Relaxed structures from a DFT study of an O vacancy near the interface of Al2O3 on As-terminated In0.5Ga0.5As(001)

They can include metastable forms and reference structures, such as a clean host or a free molecule. Learned potentials proposed many of the starting structures, and made any amorphous part.

A reaction's end (Al58As56Ga24H5In24O80, charge +1), relaxed in HSE06:
247
Lattice="11.849 0 0 0 11.7451 0 -0.5169 -0.4714 31.2563" pbc="T T T"
As 0.93 0.719 0.209
As 4.144 4.694 0.19
As 7.956 2.071 0.255
As 8.117 7.732 0.264
As 10.636 4.786 0.385
H 5.249 5.716 0.412
As 0.642 6.458 0.502
As 3.456 9.311 0.618
As 9.594 9.675 0.657
In 11.797 2.721 1.566
In 5.779 8.703 1.556
Ga 2.643 11.434 1.593
In 5.703 2.905 1.685
Ga 8.516 -0.021 1.758
Ga 8.995 5.897 1.846
Ga 2.615 5.679 1.894
In 11.678 8.569 1.891
As 4.098 1.264 3.014
As 10.084 1.352 3.118
As 7.37 4.377 3.108
As 4.179 7.158 3.173
As 7.242 10.139 3.213
As 1.404 4.082 3.295
As 1.384 10.095 3.295
As 10.125 7.237 3.511
Ga 8.677 2.791 4.58
In 5.643 11.622 4.646
Ga 2.832 2.68 4.677
In 5.699 5.678 4.687
Ga 2.795 8.597 4.673
In 11.578 11.571 4.67
In 11.706 5.602 4.778
Ga 8.638 8.703 4.77
As 1.405 1.244 6.134
As 7.308 1.316 6.086
As 4.118 10.104 6.149
As 4.162 4.158 6.166
As 10.016 4.184 6.166
As 1.438 7.139 6.173
As 7.27 7.175 6.169
As 10.033 10.131 6.208
In 11.659 2.724 7.6
Ga 2.779 5.649 7.605
Ga 8.659 5.697 7.61
In 5.701 8.647 7.648
In 11.653 8.605 7.622
Ga 2.745 11.532 7.632
Ga 8.655 11.606 7.606
In 5.748 2.72 7.65
As 4.134 1.246 9.111
As 10.052 1.276 9.079
As 1.39 4.209 9.078
As 7.311 4.23 9.113
As 4.12 7.121 9.08
As 10.034 7.147 9.097
As 1.39 10.069 9.117
As 7.313 10.126 9.094
Ga 2.757 2.739 10.534
Ga 8.704 2.751 10.531
In 11.611 5.643 10.552
In 5.68 5.672 10.581
Ga 2.753 8.556 10.554
Ga 8.674 8.649 10.556
In 5.732 11.544 10.612
In 11.635 11.553 10.558
As 1.366 1.316 12.012
As 7.349 1.324 12.038
As 1.351 7.098 12.025
As 7.275 7.17 12.013
As 4.161 9.987 12.018
As 10.063 4.144 12.061
As 4.107 4.17 12.068
As 10.061 10.1 12.054
Ga 2.77 11.523 13.33
Ga 8.635 5.653 13.39
Ga 8.737 -0.108 13.501
In 5.764 2.754 13.548
Ga 2.659 5.593 13.498
In -0.199 8.597 13.504
In -0.187 2.724 13.61
In 5.729 8.571 13.609
As 4.133 1.167 14.829
As 9.957 7.079 14.861
As 1.399 10.18 14.851
As 7.383 10.185 14.939
As 7.281 4.353 15.039
As 3.991 7.042 14.966
As 10.117 1.259 15.16
As 1.367 4.171 15.169
Ga 8.787 8.694 16.323
Ga 2.819 8.783 16.3
Ga 2.745 2.426 16.431
Ga 8.63 2.827 16.411
In 5.596 11.445 16.417
In 11.511 5.747 16.464
In 5.466 5.586 16.57
In -0.109 11.444 16.652
As 0.706 7.92 17.529
As 6.556 7.824 17.553
H 8.404 0.289 17.782
As 2.106 0.497 17.826
As 7.286 1.314 17.799
As 4.538 3.411 17.809
As 4.634 9.491 17.907
As 10.602 9.395 17.957
As 9.938 4.517 18.238
H 1.021 7.599 18.976
Al 2.968 3.995 19.426
O 9.667 -0.143 19.733
O 1.394 4.741 19.735
H 6.833 5.6 19.81
Al -0.183 3.838 19.875
Al 6.915 8.096 19.899
O 0.014 2.059 19.967
Al 8.675 5.746 19.962
Al 1.566 1.115 20.09
O 6.968 9.814 20.122
Al 7.493 1.844 20.206
O 4.566 0.462 20.307
O 8.607 7.498 20.444
Al 10.437 1.145 20.518
O 9.159 2.422 20.53
O 3.821 5.226 20.51
Al 8.383 10.817 20.514
O 2.731 2.556 20.636
Al 4.514 2.093 20.686
O 6.133 2.908 20.691
Al 5.679 10.98 20.676
Al 5.463 5.758 20.86
O 7.182 0.288 21.014
Al 2.14 5.908 21.024
O 5.552 7.528 21.016
O 1.107 -0.047 21.291
O 2.684 7.58 21.383
O 11.135 3.976 21.594
O 8.707 5.026 21.584
O 0.423 6.455 21.587
Al 9.83 8.315 21.665
O -0.314 8.939 21.841
O 9.131 9.942 21.855
Al 9.347 3.399 22.033
Al 4.197 8.369 21.975
O 4.798 10.087 21.997
O 10.5 0.82 22.29
O 4.427 2.742 22.448
O 6.248 5.199 22.368
Al 1.108 7.92 22.368
Al 0.642 10.461 22.369
Al 6.185 3.386 22.46
O 2.016 4.823 22.474
O 7.808 2.625 22.65
Al 0.221 5.059 22.635
Al 2.729 3.254 22.738
Al 7.924 5.969 22.927
O 9.302 7.217 22.972
O 1.938 9.458 23.006
Al 9.736 10.902 23.228
Al 11.424 1.908 23.349
O 1.244 2.504 23.302
Al 4.812 11.032 23.584
O 5.901 0.809 23.724
O 10.121 3.076 23.679
O 4.152 7.776 23.672
O 11.41 10.783 23.815
O 8.476 0.079 24.013
Al 7.48 1.539 24.013
O 3.555 0.562 24.106
O 1.276 7.344 24.056
O 7.108 7.132 24.198
O 6.12 3.208 24.297
O -0.38 5.237 24.317
Al 4.65 1.987 24.438
O 8.32 4.918 24.382
O 6.148 10.075 24.373
Al 2.602 8.621 24.538
O 9.059 9.495 24.492
O 3.249 3.341 24.597
Al 8.83 7.774 24.614
Al 5.415 7.228 24.771
O 3.784 10.012 24.827
Al 9.979 4.361 24.914
O 0 1.44 25.004
Al 7.728 10.504 24.964
Al 6.695 4.656 25.122
Al 1.549 2.433 25.204
O 5.14 5.524 25.248
Al 0.846 6.154 25.31
Al -0.114 -0.241 25.401
Al 3.039 -0.255 25.662
O 7.902 1.712 25.806
Al 3.618 4.654 25.802
O 2.5 5.944 25.922
O 9.602 7.026 25.938
O 1.376 10.778 25.913
Al 5.338 9.883 25.991
O 1.011 3.722 26.233
O 2.485 1.343 26.267
O 4.962 2.01 26.252
O 5.341 8.125 26.299
O 2.251 8.474 26.29
O 9.868 3.501 26.45
O 10.337 0.093 26.479
Al 9.53 1.714 26.609
O 7.133 10.271 26.592
Al 6.567 2.36 26.784
O 6.827 4.123 26.761
O 0.322 6.762 26.888
O 4.43 11.144 26.864
Al 10.606 7.59 27.243
O 11.163 9.292 27.252
Al 1.157 9.59 27.323
O 3.533 3.891 27.439
Al 3.514 2.071 27.534
Al 2.168 7.023 27.462
Al 1.128 3.689 27.97
Al 5.222 7.647 28.039
Al 10.651 10.865 27.987
O 3.851 6.556 28.236
Al 9.709 3.74 28.325
Al 7.718 10.04 28.258
O 0.497 11.163 28.35
O 9.389 1.968 28.372
O 6.916 2.052 28.443
Al 6.771 4.882 28.356
O 6.606 6.616 28.413
O 8.438 8.488 28.368
O 1.877 2.16 28.607
O 1.803 8.485 28.632
Al 4.771 11.248 28.634
O -0.472 4.13 28.672
O 1.701 5.325 28.69
O 9.071 11.144 28.712
O 8.479 4.951 28.756
O 10.369 6.78 28.823
O 4.725 9.189 28.764
O 4.476 1.367 28.885
Al 3.631 4.921 28.969
O 6.567 11.195 28.997
Al 8.463 6.888 29.101
Al 8.01 0.825 29.215
O 5.44 4.129 29.217
O 3.006 11.067 29.188
Al 1.577 0.484 29.348
Al -0.064 5.753 29.346
Al 3.083 9.303 29.576
Al 5.677 2.385 29.711
H 9.498 9.427 30.487

A reaction's end (Al58As56Ga24H5In24O80, charge +1), relaxed in HSE06:
247
Lattice="11.849 0 0 0 11.7451 0 -0.5169 -0.4714 31.2563" pbc="T T T"
As 0.933 0.733 0.224
As 7.956 2.07 0.24
As 4.162 4.717 0.203
As 8.129 7.748 0.269
As 10.67 4.844 0.404
H 5.267 5.746 0.389
As 0.681 6.507 0.506
As 3.467 9.338 0.632
As 9.607 9.697 0.648
In 5.801 8.732 1.547
In 11.822 2.76 1.558
Ga 2.667 11.472 1.594
Ga 8.532 0.008 1.749
In 5.73 2.945 1.682
Ga 2.643 5.724 1.899
Ga 9.019 5.943 1.863
In 11.705 8.622 1.883
As 4.125 1.309 3.014
As 10.102 1.395 3.106
As 7.397 4.417 3.111
As 4.206 7.202 3.178
As 7.259 10.178 3.208
As 1.428 4.125 3.293
As 1.409 10.141 3.301
As 10.157 7.293 3.513
Ga 8.708 2.838 4.577
In 5.673 11.673 4.641
Ga 2.863 2.734 4.671
In 5.732 5.729 4.687
Ga 2.825 8.648 4.673
In 11.605 11.631 4.662
In 11.738 5.655 4.773
Ga 8.667 8.761 4.765
As 1.431 1.309 6.128
As 7.336 1.371 6.085
As 4.147 10.162 6.148
As 4.187 4.217 6.166
As 10.046 4.241 6.162
As 1.467 7.195 6.172
As 7.3 7.236 6.164
As 10.059 10.194 6.203
Ga 8.687 -0.075 7.605
In 5.783 2.787 7.642
In 11.698 2.797 7.598
Ga 2.812 5.714 7.606
Ga 8.694 5.766 7.599
In 5.739 8.713 7.644
In 11.684 8.673 7.611
Ga 2.774 11.602 7.617
As 4.158 1.32 9.098
As 10.092 1.346 9.072
As 1.416 4.291 9.087
As 7.346 4.304 9.099
As 4.154 7.192 9.078
As 10.064 7.223 9.089
As 1.419 10.144 9.103
As 7.348 10.193 9.099
Ga 2.795 2.82 10.527
Ga 8.75 2.837 10.509
Ga 2.786 8.644 10.534
In 5.754 -0.122 10.593
In 11.669 -0.123 10.554
In 5.726 5.749 10.574
In 11.64 5.739 10.557
Ga 8.717 8.723 10.561
As 1.399 1.397 12.002
As 7.382 1.412 11.993
As 1.371 7.226 12.019
As 7.317 7.244 12.017
As 4.191 10.068 12.009
As 10.087 4.238 12.057
As 4.146 4.255 12.06
As 10.103 10.177 12.069
Ga 2.799 -0.137 13.313
Ga 2.696 5.718 13.446
Ga 8.668 5.74 13.417
Ga 8.751 -0.012 13.467
In 5.847 2.862 13.519
In -0.159 2.81 13.587
In -0.15 8.709 13.561
In 5.773 8.662 13.596
As 4.268 1.196 14.77
As 4.028 7.138 14.937
As 10.015 7.145 14.892
As 1.467 10.316 14.912
As 7.43 10.268 14.919
As 10.074 1.399 15.109
As 1.401 4.311 15.093
As 7.318 4.428 15.071
Ga 2.98 2.683 16.161
Ga 2.875 8.843 16.308
Ga 8.833 8.788 16.317
In 5.693 -0.227 16.451
Ga 8.69 2.964 16.517
In 11.519 5.777 16.541
In -0.217 -0.175 16.556
In 5.524 5.726 16.56
As 0.756 7.987 17.514
As 6.612 7.93 17.562
H 8.458 0.369 17.794
As 1.78 1.165 17.753
As 7.333 1.384 17.828
As 4.543 3.564 17.858
As 4.702 9.546 17.905
As 10.678 9.501 17.944
As 9.919 4.524 18.268
Al 2.398 3.281 18.931
H 1.082 7.728 18.97
H 4.057 4.908 19.53
O 1.375 4.543 19.679
O 9.611 -0.22 19.762
Al -0.264 3.722 19.907
Al 6.968 8.027 19.95
Al 8.408 5.72 19.99
O -0.034 1.933 20.11
O 4.577 0.442 20.241
Al 1.519 0.993 20.184
O 6.952 9.762 20.153
Al 7.466 1.807 20.268
O 4.022 5.313 20.438
O 8.707 7.514 20.423
Al 10.369 1.047 20.584
O 2.672 2.384 20.628
O 9.15 2.365 20.562
Al 8.346 10.749 20.58
Al 4.478 2.073 20.656
O 6.099 2.884 20.683
Al 5.644 10.929 20.665
Al 5.761 5.791 20.798
Al 2.205 5.756 20.906
O 7.149 0.239 21.047
O 5.596 7.559 21.089
O 1.107 -0.252 21.267
O 2.713 7.459 21.343
O 0.478 6.332 21.496
O 11.123 3.898 21.629
O 8.727 4.991 21.613
Al 9.833 8.24 21.681
O -0.301 8.805 21.846
O 9.146 9.879 21.894
Al 4.191 8.304 21.976
O 4.742 10.062 21.991
Al 9.323 3.369 22.053
O 10.492 0.71 22.339
Al 1.151 7.779 22.315
O 4.404 2.684 22.426
O 2.076 4.73 22.39
O 6.262 5.164 22.432
Al 0.621 10.307 22.393
Al 6.148 3.361 22.458
O 7.765 2.567 22.627
Al 0.271 4.985 22.602
Al 2.722 3.167 22.742
Al 7.934 5.913 22.956
O 9.285 7.174 23.005
O 1.951 9.332 22.989
O 1.217 2.461 23.3
Al 9.727 10.829 23.273
Al 11.398 1.856 23.354
Al 4.782 10.972 23.584
O 10.076 2.987 23.695
O 4.143 7.719 23.684
O 5.878 0.745 23.752
O 11.409 10.668 23.841
O 8.447 0.018 24.017
Al 7.458 1.486 24.004
O 1.29 7.214 24.018
O 3.526 0.512 24.106
O 6.096 3.151 24.299
O -0.364 5.143 24.286
O 7.107 7.061 24.256
O 8.325 4.849 24.395
O 6.118 10.003 24.369
Al 4.636 1.925 24.453
Al 2.6 8.526 24.525
O 9.037 9.446 24.538
O 3.232 3.279 24.597
Al 8.815 7.722 24.644
Al 5.404 7.169 24.779
O 3.753 9.958 24.831
Al 9.981 4.298 24.906
O -0.002 1.369 24.996
Al 7.689 10.45 24.967
Al 6.685 4.613 25.107
Al 1.533 2.376 25.209
O 5.123 5.466 25.257
Al 0.843 6.063 25.302
Al -0.124 -0.307 25.405
Al 3.019 -0.309 25.666
O 7.891 1.668 25.799
Al 3.615 4.592 25.804
O 2.495 5.878 25.93
O 9.6 6.955 25.949
O 1.364 10.731 25.938
Al 5.306 9.826 25.989
O 0.991 3.67 26.232
O 2.471 1.293 26.273
O 4.944 1.964 26.262
O 5.314 8.071 26.307
O 2.213 8.407 26.272
O 9.871 3.445 26.447
O 10.325 0.039 26.476
Al 9.516 1.661 26.602
O 7.093 10.229 26.596
Al 6.556 2.321 26.77
O 6.819 4.082 26.753
O 0.315 6.688 26.877
O 4.41 11.095 26.866
Al 10.613 7.524 27.238
O 11.152 9.232 27.249
Al 1.142 9.532 27.322
O 3.514 3.838 27.445
Al 3.497 2.021 27.541
Al 2.154 6.964 27.454
Al 1.112 3.642 27.972
Al 5.209 7.599 28.045
Al 10.629 10.805 27.981
O 3.836 6.508 28.239
Al 9.698 3.696 28.303
Al 7.689 9.999 28.257
O 9.374 1.923 28.367
O 6.901 2.003 28.427
Al 6.761 4.835 28.351
O 6.593 6.569 28.427
O 8.41 8.45 28.373
O 0.466 11.105 28.37
O 1.857 2.111 28.607
O 1.798 8.433 28.626
Al 4.755 11.204 28.634
O 11.361 4.08 28.68
O 1.686 5.27 28.699
O 9.049 11.1 28.702
O 8.47 4.902 28.756
O 10.36 6.737 28.826
O 4.711 9.143 28.769
O 4.459 1.321 28.895
Al 3.618 4.876 28.969
O 6.549 11.156 29.008
Al 8.452 6.848 29.097
Al 7.998 0.786 29.204
O 5.429 4.079 29.21
O 2.983 11.023 29.176
Al 1.554 0.438 29.342
Al -0.083 5.701 29.364
Al 3.068 9.262 29.572
Al 5.672 2.338 29.697
H 9.503 9.44 30.474

A reaction's end (Al58As56Ga24H5In24O80, charge +1), relaxed in r2SCAN:
247
Lattice="11.849 0 0 0 11.7451 0 -0.5169 -0.4714 31.2563" pbc="T T T"
As 0.893 0.677 0.213
As 8.009 2.079 0.22
As 4.156 4.7 0.21
As 8.121 7.763 0.246
As 10.627 4.799 0.431
H 5.264 5.719 0.427
As 0.658 6.467 0.556
As 3.434 9.294 0.631
As 9.616 9.709 0.637
In 11.794 2.709 1.571
In 5.762 8.712 1.575
Ga 2.618 11.415 1.608
In 5.726 2.89 1.687
Ga 8.535 -0.009 1.764
Ga 2.628 5.676 1.926
Ga 8.989 5.916 1.866
In 11.679 8.586 1.914
As 4.088 1.258 3
As 10.084 1.357 3.135
As 7.376 4.381 3.113
As 4.18 7.157 3.201
As 7.25 10.149 3.209
As 1.413 4.067 3.301
As 1.385 10.098 3.329
As 10.11 7.259 3.524
Ga 8.676 2.798 4.591
In 5.636 11.625 4.642
Ga 2.835 2.672 4.682
In 5.699 5.668 4.705
Ga 2.796 8.595 4.696
In 11.572 11.576 4.696
In 11.702 5.601 4.771
Ga 8.628 8.713 4.785
As 1.412 1.248 6.142
As 7.304 1.319 6.081
As 4.153 4.149 6.171
As 10.01 4.191 6.166
As 1.434 7.134 6.172
As 7.268 7.179 6.173
As 4.116 10.108 6.153
As 10.019 10.134 6.219
In 11.657 2.73 7.604
Ga 2.771 5.644 7.604
Ga 8.654 5.702 7.613
In 11.646 8.602 7.626
Ga 2.744 11.532 7.637
Ga 8.644 11.612 7.608
In 5.745 2.716 7.657
In 5.697 8.649 7.657
As 4.125 1.245 9.111
As 10.038 1.282 9.069
As 1.391 4.212 9.077
As 7.31 4.234 9.106
As 4.106 7.117 9.07
As 10.023 7.148 9.096
As 1.388 10.069 9.108
As 7.311 10.132 9.092
Ga 2.753 2.739 10.535
Ga 8.698 2.756 10.526
Ga 2.743 8.552 10.543
In 11.625 11.557 10.544
In 11.602 5.641 10.551
In 5.669 5.669 10.576
Ga 8.666 8.654 10.554
In 5.727 11.548 10.617
As 1.358 1.316 11.995
As 7.346 1.336 12.03
As 1.346 7.101 12.012
As 7.271 7.166 11.995
As 4.146 9.983 11.998
As 10.048 10.111 12.04
As 10.052 4.141 12.051
As 4.097 4.169 12.065
Ga 2.756 11.517 13.308
Ga 8.623 5.649 13.379
Ga 8.733 -0.092 13.495
Ga 2.647 5.595 13.489
In -0.209 8.606 13.486
In -0.194 2.719 13.605
In 5.765 2.763 13.557
In 5.719 8.568 13.588
As 4.111 1.161 14.794
As 9.934 7.097 14.825
As 1.396 10.179 14.835
As 3.976 7.049 14.943
As 7.383 10.183 14.903
As 7.298 4.35 15.035
As 10.104 1.267 15.157
As 1.361 4.171 15.152
Ga 8.758 8.69 16.313
Ga 2.806 8.777 16.292
Ga 2.743 2.418 16.415
In 11.474 5.742 16.419
In 5.576 11.425 16.366
Ga 8.687 2.88 16.455
In 5.468 5.599 16.541
In -0.121 11.436 16.636
As 6.553 7.835 17.541
As 0.696 7.901 17.515
As 7.262 1.298 17.721
As 4.532 3.431 17.747
H 8.378 0.264 17.766
As 2.088 0.495 17.824
As 10.583 9.383 17.943
As 4.618 9.503 17.9
As 9.876 4.568 18.192
H 1.005 7.576 18.963
Al 3.018 4.046 19.406
O 9.721 -0.195 19.812
O -0.009 2.197 19.823
Al -0.201 3.98 19.824
O 1.436 4.786 19.779
Al 8.246 5.67 19.794
Al 6.922 8.036 19.906
Al 1.511 1.215 20.042
Al 7.401 1.803 20.1
O 6.984 9.77 20.123
O 4.54 0.414 20.347
Al 10.406 1.264 20.33
O 9.025 2.452 20.378
O 3.903 5.275 20.435
O 8.628 7.432 20.393
Al 8.394 10.783 20.545
O 2.749 2.582 20.574
O 6.077 2.827 20.736
Al 5.631 5.724 20.687
Al 5.677 10.929 20.656
Al 4.459 2.034 20.759
O 7.177 0.262 20.991
Al 2.25 5.966 21.039
O 5.569 7.517 21.052
O 0.964 0.095 21.284
O 2.678 7.673 21.349
O 11.01 4.15 21.527
O 8.77 4.964 21.542
H 9.788 5.037 21.517
Al 9.809 8.191 21.574
O 0.504 6.382 21.677
O -0.352 8.898 21.787
O 9.074 9.81 21.881
Al 4.226 8.343 21.962
O 4.807 10.071 22.015
O 10.455 1.392 22.104
Al 9.432 3.006 22.081
O 6.303 5.135 22.336
Al 0.573 10.477 22.25
Al 1.097 7.926 22.354
O 4.389 2.698 22.529
Al 6.2 3.335 22.479
O 2.338 5.062 22.584
O 7.824 2.536 22.708
Al 0.418 4.879 22.68
Al 2.772 3.409 22.813
O 1.044 3.078 22.932
Al 7.895 5.899 22.887
O 9.245 7.16 22.963
O 1.87 9.544 22.976
Al -0.308 2.057 23.274
Al 9.612 10.477 23.395
Al 4.798 11.005 23.592
O 4.094 7.79 23.675
O 11.285 10.855 23.671
O 5.914 0.76 23.766
O 10.185 3.083 23.832
O 8.48 -0.096 24.03
Al 7.532 1.402 24.017
O 1.209 7.493 24.091
O 3.549 0.567 24.174
O 6.078 3.222 24.31
O -0.312 5.256 24.338
O 7.042 7.021 24.259
O 8.326 4.91 24.366
O 6.117 10.001 24.388
Al 4.671 1.965 24.455
Al 2.549 8.695 24.527
O 0.513 1.322 24.628
O 8.999 9.314 24.627
O 3.124 3.27 24.685
Al 8.776 7.571 24.658
Al 5.327 7.194 24.77
O 3.776 10.011 24.84
Al 10.009 4.456 24.965
Al 7.666 10.392 25.024
Al 6.671 4.696 25.093
Al -0.018 -0.214 25.225
O 5.053 5.492 25.251
Al 0.766 6.31 25.308
Al 1.668 2.369 25.465
Al 3.062 -0.289 25.718
O 7.932 1.685 25.784
Al 3.566 4.655 25.848
O 1.379 10.709 25.834
O 2.362 5.864 25.949
O 9.633 6.86 25.957
Al 5.298 9.821 26.012
O 4.967 2.003 26.277
O 5.292 8.073 26.31
O 2.292 8.445 26.306
O 10.531 0.291 26.355
O 0.865 3.496 26.433
O 2.528 1.232 26.477
O 9.839 3.583 26.508
Al 9.546 1.802 26.6
O 7.095 10.169 26.633
Al 6.588 2.379 26.746
O 6.831 4.149 26.739
O 0.274 6.85 26.924
O 4.454 11.093 26.908
O 11.138 9.339 27.181
Al 10.5 7.637 27.314
Al 1.148 9.552 27.293
O 3.518 3.864 27.47
Al 2.122 6.993 27.49
Al 3.578 2.047 27.655
Al 10.73 10.96 27.865
Al 1.097 3.624 28.135
Al 5.192 7.621 28.052
O 3.831 6.519 28.228
O 8.608 8.413 28.242
Al 7.8 9.967 28.248
Al 6.768 4.9 28.342
O 0.566 11.167 28.309
O 6.954 2.017 28.393
O 9.429 1.961 28.376
Al 9.711 3.75 28.377
O 6.612 6.639 28.419
O 9.122 11.149 28.549
O 1.78 8.48 28.644
O 1.68 5.314 28.728
Al 4.824 11.187 28.683
O 1.948 2.156 28.767
O 11.363 4.105 28.813
O 8.464 4.949 28.793
O 4.72 9.157 28.796
O 10.385 6.754 28.886
O 4.56 1.316 28.95
Al 3.627 4.901 29.003
O 6.644 11.113 29.022
Al 8.494 6.857 29.14
Al 8.051 0.795 29.175
O 5.462 4.103 29.204
O 3.045 11.053 29.24
Al 1.611 0.448 29.396
Al -0.06 5.751 29.422
Al 3.065 9.285 29.597
Al 5.768 2.371 29.718
H 9.543 9.465 30.469

A reaction's end (Al58As56Ga24H5In24O80, charge +1), relaxed in r2SCAN:
247
Lattice="11.849 0 0 0 11.7451 0 -0.5169 -0.4714 31.2563" pbc="T T T"
As 0.935 0.714 0.219
As 4.131 4.674 0.193
As 7.952 2.067 0.263
As 8.111 7.709 0.255
As 10.62 4.766 0.394
H 5.239 5.69 0.431
As 0.642 6.437 0.513
As 3.461 9.31 0.625
As 9.591 9.666 0.655
In 11.782 2.702 1.578
In 5.778 8.677 1.562
Ga 2.634 11.416 1.608
In 5.703 2.886 1.689
Ga 8.508 11.706 1.759
Ga 2.606 5.65 1.906
Ga 8.984 5.883 1.851
In 11.671 8.549 1.898
As 4.089 1.243 3.021
As 10.068 1.33 3.13
As 7.365 4.361 3.122
As 4.164 7.134 3.185
As 7.24 10.115 3.225
As 1.399 4.054 3.311
As 1.377 10.073 3.308
As 10.112 7.217 3.52
Ga 8.662 2.768 4.586
Ga 2.824 2.65 4.684
In 5.684 5.649 4.697
Ga 2.783 8.571 4.68
In 11.562 11.544 4.679
In 5.631 11.595 4.651
In 11.692 5.575 4.786
Ga 8.629 8.675 4.778
As 1.4 1.212 6.141
As 7.301 1.286 6.093
As 4.148 4.123 6.177
As 9.999 4.153 6.175
As 1.432 7.11 6.178
As 7.266 7.141 6.176
As 4.101 10.076 6.157
As 10.018 10.099 6.219
In 11.646 2.687 7.603
Ga 2.764 5.612 7.604
Ga 8.641 5.657 7.62
In 5.693 8.615 7.644
In 11.642 8.57 7.629
Ga 2.73 11.498 7.639
Ga 8.642 11.573 7.608
In 5.735 2.681 7.659
As 4.116 1.207 9.121
As 10.037 1.234 9.082
As 1.382 4.172 9.077
As 7.306 4.178 9.129
As 4.116 7.077 9.069
As 10.01 7.114 9.1
As 1.381 10.032 9.128
As 7.3 10.096 9.094
Ga 2.74 2.7 10.536
Ga 8.693 2.689 10.547
In 11.58 5.591 10.54
Ga 2.762 8.514 10.534
In 5.661 5.619 10.582
Ga 8.652 8.618 10.551
In 5.716 11.503 10.621
In 11.614 11.513 10.571
As 1.359 1.276 12.012
As 1.365 7.037 11.975
As 7.26 7.128 12.004
As 4.153 9.934 12.023
As 7.339 1.261 12.067
As 4.093 4.117 12.079
As 10.043 4.089 12.064
As 10.017 10.064 12.066
Ga 2.77 11.484 13.319
Ga 8.602 5.603 13.368
In -0.165 8.561 13.416
Ga 2.632 5.538 13.484
Ga 8.699 -0.171 13.566
In -0.208 2.664 13.62
In 5.762 2.711 13.57
In 5.712 8.499 13.619
As 4.156 1.08 14.828
As 10.058 6.964 14.772
As 1.345 10.173 14.807
As 3.916 7.021 14.951
As 7.356 10.067 15.037
As 7.298 4.306 15.052
As 10.06 1.25 15.185
As 1.372 4.101 15.167
Ga 9.129 8.751 16.087
Ga 2.705 8.767 16.266
Ga 2.742 2.33 16.405
Ga 8.666 2.86 16.533
In 5.379 5.472 16.468
In 11.488 5.617 16.503
In 5.549 11.364 16.524
In -0.133 11.452 16.628
As 0.679 7.834 17.51
H 8.394 0.253 17.791
As 2.063 0.455 17.837
As 7.274 1.275 17.816
As 4.513 3.328 17.797
As 5.942 7.701 17.871
As 10.615 9.354 17.927
As 4.264 9.582 18.003
As 9.838 4.5 18.243
H 1.043 7.613 18.965
Al 2.875 4.012 19.32
O 9.666 -0.191 19.736
O 1.292 4.732 19.659
Al 5.325 6.104 19.712
Al -0.259 3.816 19.836
Al 8.263 5.702 19.943
O -0.006 2.04 19.956
Al 1.567 1.135 20.096
Al 6.932 8.07 20.055
O 6.929 9.81 20.117
Al 7.491 1.824 20.221
O 3.713 5.4 20.169
O 4.574 0.492 20.318
Al 10.426 1.115 20.511
O 9.159 2.398 20.532
O 8.619 7.519 20.489
Al 8.371 10.786 20.529
Al 4.507 2.15 20.616
O 2.716 2.589 20.554
O 6.151 2.905 20.675
Al 5.669 11 20.718
Al 2.102 5.969 20.905
O 7.193 0.273 21.05
O 5.51 7.454 21.095
O 1.156 -0.015 21.325
O 2.657 7.615 21.381
O 11.113 3.988 21.569
O 8.659 5.034 21.587
O 0.398 6.488 21.556
Al 9.867 8.297 21.662
O -0.289 8.972 21.824
O 9.126 9.918 21.873
Al 9.336 3.421 22.014
Al 4.191 8.34 21.992
O 4.786 10.082 22.011
H 5.733 5.891 22.248
O 10.521 0.791 22.28
O 4.412 2.816 22.392
Al 6.169 3.409 22.423
O 2.047 4.868 22.365
Al 1.109 7.931 22.378
Al 0.667 10.479 22.383
O 7.795 2.652 22.638
Al 0.235 5.07 22.586
Al 2.736 3.318 22.737
O 6.32 5.23 22.659
Al 8.041 6.007 22.978
O 9.4 7.232 23.025
O 1.945 9.467 23.042
Al 9.746 10.907 23.226
Al 11.436 1.911 23.323
O 1.237 2.581 23.285
Al 4.801 11.038 23.584
O 5.885 0.819 23.701
O 10.116 3.056 23.661
O 4.168 7.776 23.705
O 11.421 10.778 23.824
O 8.475 0.101 23.987
Al 7.469 1.557 23.994
O 3.539 0.585 24.104
O 1.283 7.336 24.063
O 7.168 7.198 24.222
O 6.116 3.195 24.29
O -0.353 5.218 24.287
Al 4.65 1.997 24.442
O 8.369 4.927 24.412
O 6.156 10.096 24.378
O 9.091 9.541 24.526
O 3.26 3.378 24.589
Al 2.616 8.621 24.553
Al 8.877 7.822 24.65
Al 5.463 7.268 24.797
O 3.79 10.033 24.842
Al 10.015 4.336 24.903
O 0.029 1.441 24.976
Al 7.737 10.537 24.968
Al 6.71 4.661 25.083
Al 1.548 2.463 25.196
O 5.173 5.559 25.271
Al 0.86 6.126 25.31
Al -0.106 -0.233 25.397
Al 3.035 -0.233 25.668
O 7.9 1.708 25.802
Al 3.658 4.683 25.807
O 2.522 5.956 25.927
O 1.382 10.796 25.932
O 9.617 7.045 25.974
Al 5.346 9.918 26
O 1 3.753 26.228
O 2.483 1.375 26.267
O 4.961 2.016 26.256
O 5.36 8.162 26.322
O 2.267 8.49 26.308
O 9.894 3.488 26.446
O 10.346 0.101 26.477
Al 9.527 1.711 26.607
O 7.141 10.314 26.601
O 6.837 4.127 26.738
Al 6.571 2.367 26.781
O 0.341 6.755 26.892
O 4.426 11.169 26.882
Al 10.641 7.596 27.258
O 11.179 9.301 27.265
Al 1.172 9.608 27.337
O 3.542 3.905 27.44
Al 3.519 2.086 27.538
Al 2.181 7.034 27.466
Al 1.129 3.704 27.971
Al 10.656 10.876 27.993
Al 5.238 7.668 28.053
O 3.865 6.573 28.244
Al 9.72 3.744 28.312
Al 6.782 4.888 28.332
Al 7.719 10.061 28.268
O 9.39 1.973 28.375
O 6.916 2.072 28.447
O 6.62 6.624 28.403
O 8.428 8.506 28.388
O 0.5 11.184 28.363
O 1.875 2.175 28.613
O 1.803 8.493 28.65
O -0.468 4.143 28.679
O 8.493 4.958 28.741
O 1.713 5.337 28.698
O 9.077 11.158 28.722
Al 4.772 11.265 28.653
O 10.384 6.799 28.842
O 4.73 9.206 28.785
O 4.475 1.386 28.898
Al 3.646 4.935 28.974
O 6.569 11.217 29.011
Al 8.468 6.892 29.089
Al 8.015 0.844 29.219
O 5.449 4.151 29.214
O 3.004 11.079 29.206
Al 1.579 0.501 29.358
Al -0.05 5.764 29.356
Al 3.086 9.311 29.591
Al 5.679 2.407 29.718
H 9.505 9.412 30.485
